Relaxed point defects in MgZnAl2Ga2Te2Se6 (C2)

Each is one defect in a periodic cell, named by the atoms that it adds and removes. Nearby atoms may have rearranged, and its site needn't be the most stable one. Unless it was free, the lattice is the bulk crystal's, which may come from another functional.

One interstitial Se atom (Al8Ga8Mg4Se25Te8Zn4, charge -2), loosely relaxed in r2SCAN+rVV10:
57
Lattice="8.089 0 8.0454 8.2416 0 -8.118 0.0763 11.0412 -8.0817" pbc="T T T"
Se 8.259 9.574 -13.984
Zn 8.31 5.724 -11.983
Se 8.324 9.569 -10.251
Ga 10.431 8.359 -10.197
Se 8.313 4.131 -10.123
Se 12.4 9.778 -10.123
Se 4.108 9.653 -10.025
Te 6.225 7.138 -8.293
Al 8.222 5.512 -8.15
Te 10.384 6.929 -8.033
Mg 0.189 10.949 -8.019
Mg 8.535 10.595 -7.932
Al 3.971 10.761 -7.865
Se 6.19 10.971 -7.194
Ga 6.087 8.736 -6.176
Se 8.138 4.256 -6.107
Ga 14.266 8.336 -6.05
Se 12.244 9.706 -6.101
Se 4.223 4.1 -5.95
Ga 10.176 2.933 -5.91
Se 3.534 9.436 -5.918
Se 12.255 4.115 -5.789
Se 8.638 9.332 -5.704
Zn 8.201 5.98 -4.312
Zn 12.173 0.041 -4.188
Al 4.12 5.776 -4.236
Se 6.048 7.227 -4.195
Se 6.176 1.352 -4.134
Se 2.095 7.084 -4.102
Se 10.444 7.078 -4.148
Al 8.266 11.011 -4.087
Al 8.185 0.023 -4.036
Zn 4.041 0.056 -3.983
Se 10.103 1.479 -3.977
Al 12.307 5.606 -3.969
Se 14.259 7.037 -4.003
Ga 6.211 3.143 -2.51
Se 4.027 4.217 -2.5
Se 8.272 4.416 -2.497
Ga 14.371 2.775 -2.223
Se 12.277 4.007 -2.213
Ga 10.186 8.295 -2.088
Se 8.156 9.628 -2.132
Al 7.871 5.127 -0.154
Te 6.11 7.114 -0.207
Te 2.24 1.709 -0.094
Te 10.192 1.664 -0.104
Mg 4.31 5.018 -0.077
Mg 12.235 5.372 -0.082
Al 12.256 0.051 -0.005
Te 6.337 2.888 -0.006
Te 14.306 1.63 0.113
Te 9.973 6.872 0.055
Ga 10.187 2.922 2.201
Se 8.238 4.31 2.23
Se 6.148 1.358 3.929
Se 10.104 1.474 4.147

One interstitial Se atom (Al8Ga8Mg4Se25Te8Zn4, charge -1, atomic moments summing to 0.6 μB), loosely relaxed in r2SCAN+rVV10:
57
Lattice="8.089 0 8.0454 8.2416 0 -8.118 0.0763 11.0412 -8.0817" pbc="T T T"
Se 8.307 9.572 -13.998
Zn 8.32 5.752 -11.975
Se 8.329 9.514 -10.302
Ga 10.45 8.343 -10.213
Se 8.299 4.161 -10.111
Se 4.085 9.624 -10.076
Se 12.423 9.751 -10.105
Te 6.227 7.164 -8.269
Al 8.242 5.522 -8.123
Te 10.39 6.964 -8.009
Mg 8.432 10.59 -8.016
Mg 0.123 10.932 -8.041
Al 3.994 10.76 -7.949
Se 8.124 4.218 -6.109
Se 12.27 9.717 -6.091
Se 4.214 4.067 -5.951
Ga 14.298 8.336 -6.045
Ga 6.092 8.48 -6.015
Ga 10.155 2.89 -5.911
Se 3.834 9.458 -5.899
Se 12.213 4.109 -5.79
Se 8.364 9.393 -5.743
Zn 8.236 5.883 -4.27
Al 4.087 5.69 -4.2
Se 10.391 7.11 -4.215
Zn 12.252 0.087 -4.108
Se 6.21 1.345 -4.133
Se 2.121 7.086 -4.125
Al 8.215 0.007 -4.041
Zn 4.057 0.08 -3.981
Se 10.145 1.447 -3.973
Al 12.269 5.638 -3.997
Se 14.251 7.026 -4.001
Se 6.06 7.062 -4.048
Ga 6.261 3.108 -2.509
Se 4.042 4.132 -2.47
Se 8.346 4.361 -2.424
Ga 14.347 2.824 -2.208
Se 12.26 4.053 -2.217
Se 8.119 9.61 -2.161
Ga 10.159 8.295 -2.138
Te 6.112 7.088 -0.188
Te 2.191 1.649 -0.093
Te 10.136 1.62 -0.114
Mg 4.246 5.035 -0.064
Al 7.988 5.229 -0.113
Mg 12.239 5.379 -0.061
Al 12.231 0.044 -0.007
Te 6.356 2.975 0.009
Te 14.274 1.64 0.105
Te 10.02 6.954 0.071
Se 6.078 0.314 0.616
Ga 10.175 2.892 2.179
Se 8.28 4.344 2.231
Se 6.14 1.443 3.915
Al 8.123 0.031 4.035
Se 10.089 1.45 4.133

One interstitial Te atom (Al8Ga8Mg4Se24Te9Zn4, charge -2), loosely relaxed in r2SCAN+rVV10:
57
Lattice="8.089 0 8.0454 8.2416 0 -8.118 0.0763 11.0412 -8.0817" pbc="T T T"
Se 8.011 9.477 -13.994
Zn 8.199 5.774 -12.256
Al 8.173 11.028 -12.192
Se 4.115 9.79 -10.352
Ga 10.394 8.415 -10.295
Se 8.27 9.581 -10.287
Se 12.4 9.789 -10.225
Se 8.194 4.483 -10.141
Te 6.155 7.335 -8.156
Al 8.178 5.7 -8.098
Te 10.341 7.074 -8.058
Mg 4.059 5.558 -8.018
Mg 8.217 10.748 -7.972
Mg 0.496 10.863 -7.988
Te 2.906 9.966 -6.642
Se 12.124 9.721 -6.22
Ga 10.109 2.878 -6.059
Se 8.098 4.296 -6.115
Se 4.129 4.088 -5.969
Ga 14.049 8.293 -6.035
Se 8.856 9.382 -5.896
Se 12.239 4.016 -5.823
Ga 6.661 8.321 -5.833
Se 5.808 10.45 -5.395
Se 6.152 1.408 -4.219
Se 2.166 7.028 -4.171
Al 4.148 5.626 -4.149
Se 10.293 6.922 -4.115
Zn 12.283 0.428 -3.992
Se 9.987 1.528 -4.049
Al 12.226 5.518 -3.977
Zn 8.196 5.608 -4.039
Se 14.122 6.992 -4.002
Se 6.144 6.965 -3.924
Se 4.13 4.06 -2.383
Ga 6.187 2.792 -2.268
Ga 10.153 8.467 -2.239
Se 8.095 9.709 -2.219
Se 8.229 4.069 -2.138
Se 12.163 4.135 -2.045
Ga 14.338 3.07 -1.897
Al 3.807 0.266 -0.383
Te 1.97 2.165 -0.433
Te 10.189 1.588 -0.216
Te 5.944 6.969 -0.171
Al 12.281 0.037 -0.1
Al 8.024 5.415 -0.149
Te 6.048 1.572 0.002
Mg 3.943 5.029 -0.042
Te 9.937 7.098 -0.011
Te 14.378 1.524 0.174
Ga 10.084 2.887 2.038
Se 8.043 4.219 1.965
Al 7.828 0.002 3.826
Zn 12.019 0.184 3.805
Se 9.917 1.494 3.972
Se 6.169 1.889 4.232

One interstitial Te atom (Al8Ga8Mg4Se24Te9Zn4, charge -1, atomic moments summing to 0.6 μB), loosely relaxed in r2SCAN+rVV10:
57
Lattice="8.089 0 8.0454 8.2416 0 -8.118 0.0763 11.0412 -8.0817" pbc="T T T"
Se 8.104 9.504 -13.96
Zn 8.205 5.765 -12.221
Se 4.109 9.748 -10.444
Ga 10.358 8.431 -10.283
Se 8.244 9.603 -10.298
Se 12.39 9.78 -10.174
Se 8.269 4.453 -10.119
Al 8.202 5.694 -8.088
Te 6.181 7.329 -8.141
Mg 4.106 5.534 -8.022
Te 10.311 7.156 -8.018
Mg 0.349 10.827 -8.004
Mg 8.225 10.769 -8
Te 3.133 9.594 -6.633
Se 12.14 9.752 -6.186
Ga 10.159 2.87 -6.114
Se 8.122 4.238 -6.142
Ga 14.1 8.368 -6.016
Se 12.281 4.021 -5.895
Se 4.112 4.097 -5.944
Se 8.764 9.468 -5.854
Ga 6.595 8.322 -5.8
Se 5.643 10.434 -5.409
Se 6.166 1.466 -4.21
Se 10.26 6.879 -4.205
Al 8.109 0.037 -4.091
Se 10.058 1.498 -4.118
Zn 8.176 5.539 -4.056
Al 4.12 5.602 -4.098
Se 2.155 7.02 -4.139
Al 12.234 5.52 -4.031
Se 14.136 6.998 -4.025
Se 6.139 6.92 -3.912
Zn 12.328 0.476 -3.817
Ga 10.135 8.462 -2.38
Se 4.079 4.069 -2.292
Se 8.076 9.696 -2.255
Ga 6.144 2.797 -2.213
Se 8.198 4.075 -2.088
Se 12.197 4.144 -2.086
Ga 14.381 3.089 -1.905
Al 3.818 0.097 -0.408
Te 1.945 1.944 -0.419
Te 10.173 1.619 -0.213
Te 5.997 7.109 -0.176
Al 12.243 0.054 -0.075
Al 7.99 5.462 -0.128
Te 9.977 7.099 -0.133
Te 5.996 1.503 0.021
Mg 4.007 5.219 -0.024
Te 14.335 1.548 0.168
Ga 10.059 2.924 2.034
Se 8.016 4.255 1.959
Zn 12.026 0.258 3.794
Al 7.828 0.071 3.853
Se 9.911 1.538 3.973
Se 6.184 1.902 4.207

One interstitial Te atom (Al8Ga8Mg4Se24Te9Zn4, charge -3, atomic moments summing to 0.6 μB), loosely relaxed in r2SCAN+rVV10:
57
Lattice="8.089 0 8.0454 8.2416 0 -8.118 0.0763 11.0412 -8.0817" pbc="T T T"
Se 8.006 9.506 -13.992
Al 8.169 11.019 -12.153
Se 4.147 9.821 -10.367
Ga 10.468 8.339 -10.3
Se 8.264 9.558 -10.29
Se 12.47 9.878 -10.183
Se 8.189 4.526 -10.124
Te 6.141 7.312 -8.14
Al 8.181 5.684 -8.038
Mg 8.218 10.737 -8.011
Mg 0.504 10.864 -8.009
Te 10.311 7.045 -7.923
Te 2.911 9.978 -6.679
Se 12.135 9.756 -6.234
Ga 10.094 2.855 -6.062
Se 8.053 4.23 -6.085
Se 4.13 4.027 -5.984
Ga 14.05 8.311 -6.038
Se 8.834 9.404 -5.904
Se 12.243 3.967 -5.825
Ga 6.638 8.336 -5.828
Se 5.787 10.467 -5.377
Zn 16.293 5.74 -4.251
Se 2.126 6.976 -4.319
Se 6.172 1.437 -4.22
Al 4.102 5.612 -4.205
Se 10.284 6.922 -4.154
Se 9.998 1.512 -4.051
Zn 8.2 5.602 -4.055
Al 12.207 5.509 -4.012
Se 14.117 6.973 -4.027
Zn 12.317 0.472 -3.922
Se 6.118 6.941 -3.948
Se 4.137 4.095 -2.384
Ga 6.189 2.817 -2.265
Ga 10.183 8.442 -2.212
Se 8.095 9.695 -2.222
Se 8.231 4.092 -2.126
Se 12.167 4.143 -2.059
Ga 14.357 3.09 -1.897
Te 1.969 2.186 -0.452
Al 3.813 0.285 -0.415
Te 10.188 1.592 -0.208
Te 5.931 6.968 -0.164
Al 12.326 0.095 -0.101
Al 8.015 5.409 -0.117
Te 6.052 1.581 -0.003
Mg 3.904 5.041 -0.025
Mg 12.126 5.537 0.038
Te 9.924 7.086 0.06
Te 14.429 1.575 0.192
Ga 10.053 2.884 2.037
Se 7.973 4.149 1.954
Al 7.826 0 3.84
Zn 12.049 0.202 3.8
Se 9.925 1.485 3.969
Se 6.211 1.923 4.225

One interstitial Mg atom (Al8Ga8Mg5Se24Te8Zn4, charge +2), loosely relaxed in r2SCAN+rVV10:
57
Lattice="8.089 0 8.0454 8.2416 0 -8.118 0.0763 11.0412 -8.0817" pbc="T T T"
Se 8.206 9.714 -14.043
Se 8.276 9.572 -10.346
Se 8.358 4.186 -10.162
Se 4.284 9.707 -10.161
Se 12.461 9.729 -10.165
Ga 10.406 8.457 -10.144
Te 6.265 7.137 -8.279
Al 8.3 5.519 -8.125
Mg 8.267 10.85 -8.125
Te 10.308 7.147 -7.93
Se 8.206 4.208 -6.084
Se 12.262 9.736 -6.108
Se 4.269 9.83 -6.056
Ga 10.249 2.892 -6.005
Ga 6.262 8.31 -5.982
Ga 14.219 8.319 -6.041
Se 4.182 4.026 -5.858
Se 12.374 4.046 -5.93
Mg 2.153 8.427 -5.929
Se 8.307 9.572 -5.921
Se 10.341 6.993 -4.195
Zn 4.146 0.165 -4.073
Se 6.258 1.496 -4.14
Al 12.297 5.577 -4.103
Zn 16.251 5.605 -4.105
Zn 8.232 5.661 -4.073
Al 8.23 0.139 -4.017
Zn 12.328 0.245 -3.994
Se 10.198 1.505 -4.016
Al 4.229 5.53 -4.038
Se 6.12 7.009 -3.97
Se 14.245 7.03 -4.019
Se 2.173 6.883 -3.936
Se 12.289 4.038 -2.286
Ga 10.316 8.453 -2.289
Se 8.185 9.56 -2.256
Ga 6.211 2.862 -2.153
Ga 14.403 2.87 -2.211
Se 4.104 4.046 -2.201
Se 8.255 4.167 -2.09
Te 2.086 1.637 -0.165
Te 10.238 1.633 -0.193
Te 6.194 7.142 -0.202
Al 4.11 0.053 -0.106
Te 10.281 6.927 -0.128
Mg 8.15 10.953 -0.147
Al 12.27 0.03 -0.05
Mg 12.45 5.181 -0.042
Mg 4.118 5.328 -0.008
Al 8.127 5.437 -0.046
Te 6.138 1.621 0.118
Te 14.268 1.672 0.087
Se 8.118 4.19 2.01
Ga 10.152 2.841 2.102
Se 6.211 1.488 3.932
Al 8.162 0.062 3.993
Se 10.115 1.477 4.088

One interstitial Mg atom (Al8Ga8Mg5Se24Te8Zn4, charge +1, atomic moments summing to 0.6 μB), loosely relaxed in r2SCAN+rVV10:
57
Lattice="8.089 0 8.0454 8.2416 0 -8.118 0.0763 11.0412 -8.0817" pbc="T T T"
Se 8.225 9.714 -14.044
Se 8.29 9.614 -10.347
Se 8.373 4.132 -10.164
Se 4.269 9.74 -10.161
Se 12.439 9.761 -10.163
Ga 10.4 8.463 -10.145
Te 6.262 7.137 -8.432
Al 8.272 5.516 -8.162
Mg 8.273 10.863 -8.107
Te 10.298 7.128 -7.944
Se 8.197 4.238 -6.087
Ga 14.224 8.193 -6.051
Se 12.257 9.724 -6.117
Se 4.284 9.818 -6.065
Ga 10.253 2.932 -5.997
Ga 6.308 8.195 -6.001
Se 4.179 4.079 -5.854
Se 12.378 4.092 -5.921
Mg 2.166 8.442 -5.921
Se 8.338 9.584 -5.928
Se 6.265 1.491 -4.163
Se 10.345 6.982 -4.17
Al 8.253 0.146 -4.056
Zn 4.15 0.158 -4.114
Zn 16.211 5.61 -4.054
Zn 12.326 0.239 -4.03
Se 10.21 1.532 -4.017
Al 4.249 5.538 -3.986
Al 12.312 5.572 -4.04
Zn 8.22 5.656 -4.038
Se 2.168 6.879 -3.924
Se 14.22 7.031 -3.858
Se 6.122 7.013 -3.843
Se 12.262 3.973 -2.275
Ga 10.316 8.46 -2.28
Se 8.201 9.599 -2.257
Ga 6.208 2.835 -2.165
Ga 14.399 2.845 -2.212
Se 4.081 3.99 -2.202
Se 8.266 4.118 -2.095
Te 6.174 7.144 -0.374
Te 10.24 1.652 -0.18
Al 4.101 0.054 -0.078
Te 2.085 1.655 -0.145
Mg 12.459 5.196 -0.069
Al 8.087 5.446 -0.084
Te 10.264 6.927 -0.127
Mg 8.159 10.955 -0.119
Al 12.259 0.029 -0.019
Mg 4.136 5.331 -0.035
Te 6.134 1.626 0.126
Te 14.265 1.669 0.099
Se 8.113 4.239 2.014
Ga 10.15 2.878 2.104
Se 6.214 1.484 3.919
Al 8.179 0.069 3.963
Se 10.125 1.499 4.08

One interstitial Zn atom (Al8Ga8Mg4Se24Te8Zn5, charge +2), loosely relaxed in r2SCAN+rVV10:
57
Lattice="8.089 0 8.0454 8.2416 0 -8.118 0.0763 11.0412 -8.0817" pbc="T T T"
Se 8.303 9.678 -14.041
Se 8.275 9.577 -10.351
Se 8.359 4.188 -10.158
Ga 10.402 8.464 -10.174
Se 4.273 9.709 -10.151
Se 12.463 9.724 -10.172
Te 6.26 7.15 -8.278
Al 8.296 5.529 -8.127
Mg 8.261 10.845 -8.125
Te 10.31 7.153 -7.958
Se 8.206 4.22 -6.085
Se 12.306 9.726 -6.106
Ga 10.253 2.908 -6
Ga 6.21 8.318 -5.98
Ga 14.275 8.323 -6.032
Zn 2.157 8.374 -5.962
Se 4.174 9.797 -6.045
Se 4.193 4.015 -5.867
Se 12.377 4.065 -5.926
Se 8.263 9.57 -5.919
Se 10.338 6.998 -4.173
Zn 4.146 0.159 -4.073
Se 6.268 1.48 -4.148
Al 4.223 5.532 -4.057
Al 12.302 5.59 -4.095
Zn 16.26 5.606 -4.105
Zn 8.229 5.663 -4.069
Al 8.258 0.135 -4.025
Zn 12.317 0.242 -3.997
Se 10.206 1.527 -4.007
Se 2.171 6.92 -4.003
Se 6.11 7.008 -3.974
Se 14.258 7.035 -4.011
Se 12.283 4.051 -2.277
Ga 10.308 8.458 -2.268
Ga 6.208 2.849 -2.157
Ga 14.396 2.875 -2.211
Se 4.103 4.051 -2.212
Se 8.179 9.566 -2.246
Se 8.257 4.161 -2.084
Te 10.245 1.615 -0.189
Te 2.086 1.665 -0.167
Te 6.202 7.144 -0.197
Al 4.083 0.047 -0.092
Al 12.281 0.017 -0.051
Te 10.268 6.947 -0.08
Mg 8.175 10.951 -0.131
Mg 12.447 5.2 -0.036
Mg 4.121 5.332 -0.013
Al 8.124 5.427 -0.036
Te 6.124 1.608 0.125
Te 14.277 1.662 0.084
Se 8.115 4.178 2.017
Ga 10.157 2.838 2.098
Se 6.203 1.491 3.928
Al 8.151 0.061 3.995
Se 10.112 1.468 4.08

One interstitial Zn atom (Al8Ga8Mg4Se24Te8Zn5, charge +1, atomic moments summing to 0.6 μB), loosely relaxed in r2SCAN+rVV10:
57
Lattice="8.089 0 8.0454 8.2416 0 -8.118 0.0763 11.0412 -8.0817" pbc="T T T"
Se 8.324 9.685 -14.043
Se 8.291 9.62 -10.351
Se 8.381 4.139 -10.176
Ga 10.398 8.47 -10.174
Se 12.441 9.76 -10.165
Se 4.259 9.744 -10.146
Te 6.254 7.144 -8.432
Al 8.264 5.522 -8.172
Mg 8.264 10.855 -8.103
Te 10.295 7.13 -7.973
Se 8.202 4.26 -6.085
Se 12.298 9.712 -6.115
Se 4.196 9.785 -6.057
Ga 10.252 2.942 -5.992
Ga 6.258 8.19 -6
Ga 14.28 8.196 -6.049
Zn 2.176 8.414 -5.956
Se 4.182 4.069 -5.859
Se 12.372 4.113 -5.917
Se 8.299 9.568 -5.929
Se 6.276 1.476 -4.159
Zn 4.153 0.149 -4.114
Al 8.28 0.143 -4.062
Zn 16.241 5.62 -4.074
Se 10.339 6.982 -4.139
Zn 12.312 0.228 -4.035
Se 10.217 1.551 -4.003
Al 4.241 5.543 -4.002
Al 12.318 5.584 -4.03
Zn 8.211 5.658 -4.02
Se 2.175 6.93 -3.995
Se 14.24 7.031 -3.862
Se 6.113 7.014 -3.839
Se 12.254 3.98 -2.268
Ga 10.31 8.465 -2.253
Ga 6.203 2.835 -2.165
Ga 14.399 2.854 -2.216
Se 4.07 3.994 -2.214
Se 8.197 9.605 -2.246
Se 8.274 4.11 -2.079
Te 6.178 7.145 -0.367
Te 10.239 1.635 -0.177
Te 2.083 1.687 -0.153
Al 4.071 0.053 -0.063
Mg 12.449 5.206 -0.064
Al 8.085 5.446 -0.072
Te 10.255 6.952 -0.074
Mg 8.184 10.956 -0.105
Al 12.267 0.02 -0.017
Mg 4.134 5.331 -0.042
Te 6.118 1.614 0.126
Te 14.278 1.66 0.088
Se 8.111 4.224 2.013
Ga 10.151 2.869 2.104
Se 6.206 1.476 3.923
Al 8.172 0.059 3.959
Se 10.123 1.483 4.077

One interstitial Ga atom (Al8Ga9Mg4Se24Te8Zn4, charge +3), relaxed in r2SCAN+rVV10:
57
Lattice="8.089 0 8.0454 8.2416 0 -8.118 0.0763 11.0412 -8.0817" pbc="T T T"
Se 8.298 9.734 -14.026
Se 8.227 9.634 -10.339
Se 8.325 4.253 -10.151
Ga 10.364 8.563 -10.139
Se 4.259 9.779 -10.134
Se 12.441 9.781 -10.137
Te 6.216 7.204 -8.291
Mg 4.38 5.203 -8.051
Al 8.261 5.591 -8.111
Mg 8.217 10.905 -8.108
Te 10.285 7.207 -7.957
Se 8.181 4.286 -6.066
Se 12.309 9.798 -6.083
Ga 10.226 2.976 -5.975
Ga 6.2 8.31 -5.967
Ga 14.214 8.326 -6.021
Ga 2.135 8.429 -5.956
Se 4.131 9.844 -6.026
Se 12.347 4.13 -5.902
Se 8.204 9.624 -5.903
Se 4.149 4.046 -5.84
Zn 4.127 0.242 -4.056
Se 6.252 1.549 -4.15
Al 4.23 5.576 -4.054
Zn 16.177 5.647 -4.101
Al 12.269 5.652 -4.072
Se 10.302 7.058 -4.13
Al 8.247 0.221 -3.978
Se 10.181 1.613 -3.966
Zn 8.205 5.715 -4.039
Se 2.144 6.992 -3.999
Se 14.22 7.108 -3.966
Zn 12.272 0.326 -3.916
Se 6.089 7.07 -3.926
Se 12.257 4.103 -2.262
Ga 10.285 8.567 -2.274
Ga 14.37 2.914 -2.2
Se 4.068 4.113 -2.205
Se 8.137 9.615 -2.236
Ga 6.175 2.9 -2.136
Se 8.223 4.225 -2.045
Te 10.198 1.673 -0.18
Te 2.032 1.753 -0.16
Te 6.157 7.209 -0.208
Al 4.028 0.139 -0.103
Te 10.254 6.98 -0.077
Mg 8.139 11.031 -0.145
Al 12.249 0.095 -0.027
Mg 4.09 5.381 0.002
Al 8.051 5.471 0.008
Te 14.25 1.735 0.122
Te 6.086 1.669 0.165
Se 8.076 4.213 2.043
Ga 10.114 2.862 2.124
Se 6.155 1.54 3.925
Al 8.111 0.118 4.009
Se 10.076 1.516 4.119

One interstitial Ga atom (Al8Ga9Mg4Se24Te8Zn4, charge +1), loosely relaxed in r2SCAN+rVV10:
57
Lattice="8.089 0 8.0454 8.2416 0 -8.118 0.0763 11.0412 -8.0817" pbc="T T T"
Se 8.364 9.515 -13.99
Zn 8.303 5.706 -12.19
Se 8.304 9.611 -10.374
Ga 10.376 8.371 -10.316
Se 8.359 4.191 -10.197
Se 12.417 9.678 -10.172
Se 4.253 9.694 -10.119
Te 6.213 7.129 -8.255
Al 8.262 5.571 -8.216
Mg 8.232 10.833 -8.146
Al 4.187 11.016 -8.082
Al 12.224 10.959 -8.138
Te 10.27 7.173 -8.019
Ga 7.677 1.88 -6.072
Se 8.414 4.362 -6.075
Se 12.28 9.723 -6.077
Ga 6.152 8.389 -5.979
Ga 14.324 8.384 -6.002
Se 4.102 9.706 -6.042
Ga 10.468 2.874 -5.946
Se 4.224 3.993 -5.886
Se 12.513 4.127 -5.935
Se 8.271 9.556 -5.937
Se 2.193 6.979 -4.169
Se 10.344 7.005 -4.163
Al 8.307 0.097 -4.137
Zn 12.362 0.131 -4.074
Al 4.144 5.557 -4.071
Al 12.332 5.639 -4.093
Zn 4.009 0.105 -4.02
Se 6.083 7.001 -3.998
Se 14.284 7.049 -3.998
Se 6.171 1.375 -3.901
Se 10.296 1.513 -3.943
Zn 8.205 5.741 -3.948
Ga 14.38 2.962 -2.373
Se 12.265 4.089 -2.282
Se 8.211 9.55 -2.276
Se 4.058 4.082 -2.194
Ga 10.318 8.363 -2.175
Ga 6.159 2.922 -2.035
Se 8.24 4.182 -2.043
Te 14.243 1.463 -0.228
Te 10.218 1.621 -0.181
Te 6.18 7.172 -0.174
Te 2.102 1.632 -0.123
Mg 8.266 10.746 -0.057
Mg 12.264 5.298 -0.031
Mg 4.104 5.397 -0.02
Al 8.184 5.53 -0.017
Te 10.216 7.121 0.101
Te 6.107 1.613 0.191
Se 8.126 4.204 2.006
Ga 10.16 2.865 2.099
Se 6.207 1.473 3.863
Al 8.155 0.043 3.977
Se 10.074 1.498 4.092

One interstitial Ga atom (Al8Ga9Mg4Se24Te8Zn4, charge +2, atomic moments summing to 0.7 μB), relaxed in r2SCAN+rVV10:
57
Lattice="8.089 0 8.0454 8.2416 0 -8.118 0.0763 11.0412 -8.0817" pbc="T T T"
Se 8.109 9.746 -14.028
Se 8.237 9.625 -10.324
Se 4.259 9.771 -10.15
Se 8.322 4.238 -10.145
Ga 10.361 8.505 -10.133
Se 12.417 9.777 -10.147
Te 6.231 7.199 -8.263
Mg 4.337 5.234 -8.066
Al 8.26 5.575 -8.111
Mg 8.233 10.906 -8.101
Te 10.276 7.189 -7.921
Se 8.173 4.271 -6.065
Se 12.192 9.805 -6.091
Se 4.34 9.954 -6.058
Ga 10.216 2.952 -5.978
Ga 6.264 8.377 -5.971
Ga 14.134 8.369 -6.021
Se 12.339 4.104 -5.907
Ga 2.168 8.532 -5.879
Se 8.316 9.626 -5.896
Se 4.143 4.075 -5.843
Zn 4.105 0.236 -4.061
Se 6.232 1.544 -4.142
Al 12.261 5.63 -4.077
Zn 16.192 5.649 -4.091
Zn 8.207 5.723 -4.053
Se 10.312 7.057 -4.149
Al 8.198 0.177 -4.01
Zn 12.295 0.309 -3.955
Se 10.161 1.553 -3.998
Al 4.209 5.577 -4.025
Se 6.088 7.073 -3.96
Se 14.199 7.086 -3.994
Se 2.126 6.898 -3.907
Se 12.247 4.091 -2.262
Ga 10.284 8.528 -2.25
Ga 6.204 2.919 -2.158
Ga 14.367 2.923 -2.189
Se 4.088 4.094 -2.19
Se 8.146 9.618 -2.234
Se 8.24 4.243 -2.064
Te 10.201 1.694 -0.182
Te 6.142 7.201 -0.188
Al 4.09 0.137 -0.114
Te 2.045 1.7 -0.14
Te 10.252 6.994 -0.076
Mg 8.122 10.998 -0.115
Al 12.23 0.089 -0.035
Mg 4.086 5.371 0.004
Al 8.083 5.507 -0.017
Te 6.118 1.693 0.122
Te 14.238 1.72 0.114
Se 8.073 4.243 2.026
Ga 10.109 2.896 2.115
Al 8.131 0.119 4.013
Se 6.179 1.547 3.952
Se 10.074 1.548 4.11

One interstitial Al atom (Al9Ga8Mg4Se24Te8Zn4, charge +3), relaxed in r2SCAN+rVV10:
57
Lattice="8.089 0 8.0454 8.2416 0 -8.118 0.0763 11.0412 -8.0817" pbc="T T T"
Se 8.31 9.688 -14.033
Se 8.227 9.6 -10.353
Se 8.33 4.217 -10.166
Se 4.257 9.735 -10.156
Se 12.44 9.747 -10.16
Ga 10.364 8.529 -10.146
Te 6.215 7.173 -8.299
Al 8.258 5.556 -8.13
Mg 8.217 10.866 -8.118
Te 10.282 7.172 -7.966
Se 8.179 4.24 -6.092
Se 12.31 9.753 -6.105
Ga 10.226 2.933 -6.002
Ga 6.205 8.276 -5.973
Ga 14.212 8.281 -6.041
Se 4.12 9.806 -6.039
Se 4.155 4.013 -5.866
Se 12.345 4.094 -5.923
Al 2.135 8.415 -5.948
Se 8.206 9.59 -5.911
Se 6.25 1.511 -4.169
Se 10.303 7.017 -4.153
Zn 4.128 0.196 -4.08
Al 4.234 5.535 -4.074
Al 12.27 5.612 -4.089
Zn 16.192 5.603 -4.122
Zn 8.21 5.666 -4.069
Al 8.246 0.191 -3.99
Se 10.178 1.585 -3.983
Se 2.149 6.964 -4.026
Se 14.227 7.063 -3.987
Zn 12.273 0.305 -3.935
Se 6.096 7.025 -3.939
Se 12.256 4.068 -2.277
Ga 10.28 8.526 -2.297
Se 8.135 9.58 -2.252
Ga 6.178 2.861 -2.155
Ga 14.371 2.885 -2.208
Se 4.071 4.075 -2.223
Se 8.224 4.187 -2.062
Te 10.2 1.631 -0.202
Te 2.032 1.71 -0.185
Te 6.159 7.171 -0.23
Mg 8.14 10.986 -0.155
Al 4.029 0.097 -0.126
Te 10.244 6.966 -0.079
Al 12.252 0.055 -0.046
Mg 12.447 5.189 -0.029
Mg 4.088 5.348 -0.017
Al 8.057 5.435 -0.011
Te 6.084 1.628 0.145
Te 14.254 1.691 0.107
Se 8.083 4.171 2.02
Ga 10.125 2.822 2.101
Se 6.159 1.514 3.915
Al 8.111 0.088 3.998
Se 10.082 1.48 4.098

One interstitial Al atom (Al9Ga8Mg4Se24Te8Zn4, charge +2, atomic moments summing to 0.6 μB), loosely relaxed in r2SCAN+rVV10:
57
Lattice="8.089 0 8.0454 8.2416 0 -8.118 0.0763 11.0412 -8.0817" pbc="T T T"
Se 8.35 9.684 -14.038
Se 8.255 9.637 -10.356
Se 8.347 4.164 -10.188
Ga 10.371 8.523 -10.152
Se 4.237 9.769 -10.153
Se 12.422 9.785 -10.161
Te 6.226 7.169 -8.43
Al 8.242 5.544 -8.179
Mg 8.231 10.877 -8.104
Te 10.277 7.146 -7.98
Se 8.167 4.287 -6.09
Ga 14.191 8.185 -6.051
Se 4.126 9.789 -6.054
Se 12.261 9.751 -6.108
Ga 10.224 2.985 -5.989
Ga 6.273 8.174 -5.997
Se 4.16 4.073 -5.861
Se 12.354 4.13 -5.912
Al 2.152 8.429 -5.949
Se 8.272 9.586 -5.93
Se 6.257 1.499 -4.174
Zn 4.117 0.195 -4.114
Zn 16.112 5.61 -4.082
Se 10.301 6.994 -4.123
Al 8.267 0.186 -4.035
Zn 12.277 0.283 -3.99
Se 10.193 1.594 -3.999
Al 4.248 5.549 -4.019
Al 12.274 5.594 -4.022
Zn 8.179 5.668 -4.019
Se 2.152 6.972 -4.022
Se 6.095 7.04 -3.832
Se 14.178 7.065 -3.842
Se 12.222 3.995 -2.259
Ga 10.283 8.519 -2.278
Ga 6.172 2.845 -2.164
Ga 14.366 2.865 -2.211
Se 4.042 4.017 -2.225
Se 8.16 9.618 -2.248
Se 8.24 4.136 -2.065
Te 6.139 7.166 -0.376
Te 10.205 1.658 -0.168
Al 4.027 0.095 -0.093
Te 2.045 1.723 -0.149
Mg 12.455 5.205 -0.054
Al 8.029 5.458 -0.057
Te 10.234 6.981 -0.059
Mg 8.156 10.986 -0.124
Al 12.236 0.052 -0.012
Mg 4.105 5.336 -0.042
Te 6.084 1.633 0.142
Te 14.252 1.681 0.106
Se 8.066 4.238 2.016
Ga 10.115 2.89 2.111
Se 6.172 1.501 3.912
Al 8.134 0.079 3.959
Se 10.081 1.508 4.083
